Relaxed structures: Pm-3m HoTl(110) on Fm-3m HgPo(110)

4 cells of HoTl(110) on 3 of HgPo(110), with [001] along [1-1-2]; the film is strained by +2.1% and +2.1% in the plane and −2.1% along its normal. The learned potential PET-MAD placed the film on the substrate, for up to three pairs of terminations. DFT then relaxed up to 6 Å on each side of the interface, with the rest of the substrate held and the rest of the film rigid, and the same atoms of each slab alone.

The interface (18 Hg, 20 Ho, 18 Po and 20 Tl atoms), relaxed in r2SCAN+rVV10:
76
Lattice="4.3998 6.2223 0 -8.7996 6.2223 0 0 0 38.4" pbc="T T F"
Po -6.625 6.227 7.114
Po -2.226 6.227 7.114
Po 2.174 6.227 7.114
Hg -2.224 3.121 7.173
Hg 2.176 3.121 7.173
Hg -2.224 9.343 7.173
Hg -4.416 6.224 9.2
Hg -0.016 6.224 9.2
Hg 4.384 6.224 9.2
Po -0.016 3.113 9.438
Po -4.416 9.335 9.438
Po -0.016 9.335 9.438
Hg -2.213 3.111 11.523
Hg 2.187 3.111 11.523
Po -6.589 6.223 11.512
Po -2.189 6.223 11.512
Po 2.211 6.223 11.512
Hg -2.213 9.334 11.523
Hg -4.385 6.227 13.64
Po -4.391 3.104 13.688
Po 0.003 3.127 13.654
Hg 0.031 6.231 13.662
Hg 4.379 6.226 13.658
Po -4.392 9.346 13.685
Hg -2.171 3.04 15.722
Hg 2.188 3.189 15.72
Hg -2.193 9.34 15.839
Po -6.61 6.234 15.981
Po -2.138 6.239 16.028
Po 2.232 6.226 16.214
Hg -4.396 6.243 18.042
Po 0.029 3.123 18.132
Po -4.136 3.183 18.205
Hg -8.688 6.209 18.211
Hg -0.045 6.275 18.222
Po -4.591 9.306 18.212
Ho -2.05 4.691 19.978
Ho -6.673 7.794 19.968
Tl -5.51 4.815 20.69
Tl 1.234 4.761 20.731
Tl -3.171 7.69 20.681
Tl -1.126 1.515 20.754
Ho 0.004 7.851 20.802
Ho -4.285 10.863 20.8
Ho 0.094 3.122 23.234
Tl -1.077 6.159 23.241
Tl -3.152 3.185 23.27
Ho -4.299 6.218 23.255
Ho 2.287 6.217 23.325
Tl -7.548 6.294 23.253
Tl -5.464 9.236 23.252
Ho -2.117 9.347 23.299
Tl -1.009 1.558 25.862
Tl -5.409 4.669 25.862
Ho -2.109 4.669 25.862
Tl 1.19 4.669 25.862
Ho -6.509 7.78 25.862
Tl -3.209 7.78 25.862
Ho 0.091 7.78 25.862
Ho -4.309 10.892 25.862
Tl -3.207 3.113 28.47
Ho 0.093 3.115 28.478
Tl -7.606 6.224 28.47
Ho -4.307 6.226 28.478
Tl -1.007 6.224 28.47
Ho 2.293 6.226 28.478
Tl -5.406 9.335 28.47
Ho -2.107 9.337 28.478
Ho -2.11 4.66 31.098
Ho -6.51 7.772 31.098
Ho 0.09 7.772 31.098
Ho -4.31 10.883 31.098
Tl -1.004 1.549 31.225
Tl -5.403 4.66 31.225
Tl 1.196 4.66 31.225
Tl -3.204 7.771 31.225

The strained slab of Pm-3m HoTl(110) alone (20 Ho and 20 Tl atoms), relaxed in r2SCAN+rVV10:
40
Lattice="4.3998 6.2223 0 -8.7996 6.2223 0 0 0 24" pbc="T T F"
Tl -0.632 1.273 6.684
Tl -5 4.43 6.681
Tl 1.601 4.431 6.672
Tl -2.832 7.497 6.674
Ho -1.767 4.449 6.77
Ho -6.194 7.577 6.777
Ho 0.404 7.571 6.777
Ho -3.969 10.664 6.771
Tl -3.105 3.057 9.392
Ho 0.199 3.056 9.437
Tl -7.5 6.172 9.392
Ho -4.194 6.164 9.431
Tl -0.897 6.17 9.391
Ho 2.404 6.161 9.432
Tl -5.301 9.278 9.392
Ho -2.001 9.276 9.437
Tl -0.915 1.512 12.013
Tl -5.315 4.623 12.013
Ho -2.015 4.623 12.013
Tl 1.285 4.623 12.013
Ho -6.415 7.734 12.013
Tl -3.115 7.734 12.013
Ho 0.185 7.734 12.013
Ho -4.215 10.845 12.013
Tl -3.112 3.066 14.621
Ho 0.187 3.068 14.629
Tl -7.512 6.177 14.621
Ho -4.212 6.179 14.629
Tl -0.912 6.177 14.621
Ho 2.387 6.179 14.629
Tl -5.312 9.289 14.621
Ho -2.013 9.29 14.629
Ho -2.016 4.614 17.249
Ho -6.416 7.725 17.249
Ho 0.184 7.725 17.249
Ho -4.216 10.836 17.249
Tl -0.909 1.502 17.376
Tl -5.309 4.614 17.376
Tl 1.291 4.613 17.376
Tl -3.109 7.725 17.376
